Relaxed structures from a DFT study of BF3 adsorbed on Si(110), with one H on each top Si atom

They can include metastable forms and reference structures, such as a clean host or a free molecule. Learned potentials proposed many of the starting structures, and made any amorphous part.

A slab (BF3H24Si60), relaxed in r2SCAN+rVV10 with the first 24 atoms held:
88
Lattice="11.531 0 0 0 10.8715 0 0 0 27" pbc="T T F"
H 0 0.874 5
H 3.844 0.874 5
H 7.687 0.874 5
H 1.922 3.203 5
H 5.766 3.203 5
H 9.609 3.203 5
H 0 6.309 5
H 3.844 6.309 5
H 7.687 6.309 5
H 1.922 8.639 5
H 5.766 8.639 5
H 9.609 8.639 5
Si 0 0 6.214
Si 3.844 0 6.214
Si 7.687 0 6.214
Si 1.922 4.077 6.214
Si 5.766 4.077 6.214
Si 9.609 4.077 6.214
Si 0 5.436 6.214
Si 3.844 5.436 6.214
Si 7.687 5.436 6.214
Si 1.922 9.513 6.214
Si 5.766 9.513 6.214
Si 9.609 9.513 6.214
Si 0 1.359 8.129
Si 3.843 1.359 8.129
Si 7.688 1.359 8.129
Si 1.921 2.718 8.129
Si 5.766 2.716 8.125
Si 9.609 2.718 8.129
Si 0 6.795 8.129
Si 3.843 6.796 8.128
Si 7.688 6.796 8.129
Si 1.921 8.154 8.129
Si 5.766 8.154 8.129
Si 9.61 8.154 8.129
Si 0 0 10.049
Si 1.921 4.078 10.048
Si 5.766 4.081 10.037
Si 9.61 4.079 10.047
Si 0 5.438 10.049
Si 3.843 5.438 10.047
Si 7.688 5.438 10.048
Si 1.921 9.512 10.048
Si 5.766 9.512 10.05
Si 9.609 9.511 10.049
Si 3.843 10.87 10.048
Si 7.688 10.87 10.048
Si 5.766 2.714 11.947
Si 0 1.36 11.968
Si 3.842 1.359 11.966
Si 7.69 1.359 11.966
Si 1.921 2.72 11.968
Si 9.61 2.721 11.968
Si -0.001 6.796 11.97
Si 3.844 6.796 11.969
Si 7.687 6.793 11.972
Si 1.922 8.156 11.97
Si 5.766 8.155 11.972
Si 9.608 8.155 11.971
Si 5.763 4.093 13.843
Si 1.92 4.084 13.882
Si 9.612 4.081 13.884
Si -0.001 5.428 13.882
Si 3.839 5.43 13.881
Si 7.691 5.425 13.886
Si 1.923 9.525 13.88
Si 5.766 9.525 13.882
Si 9.607 9.525 13.881
Si 0 10.866 13.88
Si 3.845 10.868 13.881
Si 7.686 10.87 13.882
H 5.753 3.166 15.023
H 0 0.869 15.092
H 3.847 0.873 15.092
H 7.685 0.877 15.092
H 1.923 3.21 15.095
H 9.617 3.201 15.091
H 0 6.302 15.094
H 3.855 6.302 15.094
H 7.671 6.297 15.099
H 1.924 8.651 15.093
H 5.766 8.652 15.096
H 9.606 8.652 15.094
F 7.459 3.823 17.058
B 6.18 3.593 17.258
F 5.332 4.597 17.289
F 5.764 2.373 17.512

A slab (BF3H24Si60), relaxed in r2SCAN+rVV10 with the first 24 atoms held:
88
Lattice="11.531 0 0 0 10.8715 0 0 0 27" pbc="T T F"
H 0 0.874 5
H 3.844 0.874 5
H 7.687 0.874 5
H 1.922 3.203 5
H 5.766 3.203 5
H 9.609 3.203 5
H 0 6.309 5
H 3.844 6.309 5
H 7.687 6.309 5
H 1.922 8.639 5
H 5.766 8.639 5
H 9.609 8.639 5
Si 0 0 6.214
Si 3.844 0 6.214
Si 7.687 0 6.214
Si 1.922 4.077 6.214
Si 5.766 4.077 6.214
Si 9.609 4.077 6.214
Si 0 5.436 6.214
Si 3.844 5.436 6.214
Si 7.687 5.436 6.214
Si 1.922 9.513 6.214
Si 5.766 9.513 6.214
Si 9.609 9.513 6.214
Si 0.001 1.359 8.129
Si 3.843 1.359 8.129
Si 7.687 1.359 8.129
Si 1.922 2.718 8.129
Si 5.765 2.717 8.129
Si 9.61 2.717 8.129
Si 0 6.795 8.129
Si 3.843 6.795 8.129
Si 7.687 6.797 8.124
Si 1.922 8.154 8.129
Si 5.765 8.155 8.129
Si 9.61 8.155 8.129
Si 0.001 0.002 10.049
Si 3.843 0.002 10.049
Si 1.922 4.075 10.049
Si 5.764 4.076 10.048
Si 9.61 4.076 10.048
Si 0 5.435 10.048
Si 3.843 5.435 10.048
Si 7.687 5.433 10.036
Si 1.922 9.513 10.049
Si 5.765 9.515 10.048
Si 9.61 9.515 10.048
Si 7.687 0.002 10.05
Si 7.687 6.8 11.945
Si 0 1.359 11.971
Si 3.845 1.359 11.972
Si 7.686 1.359 11.973
Si 1.922 2.719 11.972
Si 5.766 2.722 11.972
Si 9.609 2.719 11.971
Si 0 6.794 11.969
Si 3.843 6.793 11.968
Si 1.922 8.154 11.969
Si 5.763 8.155 11.966
Si 9.611 8.155 11.966
Si 7.689 5.423 13.841
Si 1.922 4.086 13.883
Si 5.762 4.09 13.886
Si 9.613 4.086 13.883
Si 0.002 5.431 13.883
Si 3.841 5.434 13.885
Si 1.921 9.52 13.88
Si 5.766 9.515 13.881
Si 9.607 9.517 13.881
Si 3.845 10.86 13.881
Si 7.686 10.86 13.883
Si 11.529 10.86 13.88
H 7.7 6.354 15.016
H 3.847 0.862 15.094
H 7.686 0.862 15.096
H 11.528 0.863 15.093
H 1.921 3.212 15.095
H 5.782 3.217 15.098
H 9.594 3.217 15.098
H -0.001 6.306 15.095
H 3.837 6.313 15.093
H 1.921 8.645 15.092
H 5.766 8.637 15.092
H 9.606 8.64 15.092
F 6.068 5.644 17.081
B 7.293 6.085 17.267
F 8.285 5.231 17.389
F 7.511 7.372 17.416
